Relaxed structures from a DFT study of gaseous Ir(EtCp)(CO); name: carbonyl(ethylcyclopentadienyl)iridium

They can include metastable forms and fragments. An ion may have rearranged or come apart. Learned potentials proposed many of the starting structures.

The neutral form of Ir(EtCp)(CO) (8 C, 9 H, 1 Ir and 1 O atoms, triplet), relaxed in ωB97X-D3(BJ):
19
pbc="F F F"
Ir -1.464 -0.756 0.374
C 0.174 -0.337 -1.13
C 0.711 -0.187 0.189
C 1.335 1.049 0.777
C 0.683 2.356 0.33
C 0.599 -1.464 0.84
C 0.016 -2.393 -0.083
C -0.254 -1.694 -1.297
H 0.108 0.447 -1.883
H 1.299 0.966 1.875
H 2.406 1.053 0.504
H 0.763 2.496 -0.759
H 1.17 3.219 0.811
H -0.386 2.367 0.594
H 0.949 -1.692 1.846
H -0.192 -3.445 0.108
H -0.703 -2.119 -2.194
C -3.115 -0.13 -0.228
O -4.1 0.264 -0.674

The cation of Ir(EtCp)(CO) (8 C, 9 H, 1 Ir and 1 O atoms, charge +1, doublet), relaxed in ωB97X-D3(BJ):
19
pbc="F F F"
Ir -0.948 -0.999 1.086
C -0.196 -1.436 -0.865
C 0.355 -0.163 -0.373
C 0.184 1.169 -1.041
C 0.297 2.371 -0.108
C 1.187 -0.476 0.758
C 1.088 -1.882 0.994
C 0.304 -2.485 -0.043
H -0.827 -1.55 -1.747
H 0.961 1.22 -1.825
H -0.779 1.171 -1.576
H -0.46 2.335 0.691
H 0.147 3.302 -0.671
H 1.29 2.431 0.363
H 1.744 0.24 1.361
H 1.563 -2.42 1.817
H 0.065 -3.545 -0.136
C -2.537 0.039 0.782
O -3.439 0.678 0.531

The anion of Ir(EtCp)(CO) (8 C, 9 H, 1 Ir and 1 O atoms, charge -1, doublet), relaxed in ωB97X-D3(BJ):
19
pbc="F F F"
Ir -1.505 -0.828 -0.026
C 0.365 -0.486 -1.215
C 0.654 -0.247 0.18
C 1.144 1.041 0.789
C 0.428 2.289 0.273
C 0.528 -1.499 0.865
C 0.118 -2.48 -0.096
C 0.067 -1.877 -1.389
H 0.421 0.255 -2.013
H 1.017 0.972 1.883
H 2.233 1.139 0.606
H 0.551 2.399 -0.817
H 0.823 3.203 0.751
H -0.651 2.211 0.475
H 0.706 -1.666 1.927
H -0.095 -3.528 0.122
H -0.177 -2.375 -2.327
C -2.871 0.346 -0.002
O -3.757 1.132 0.012
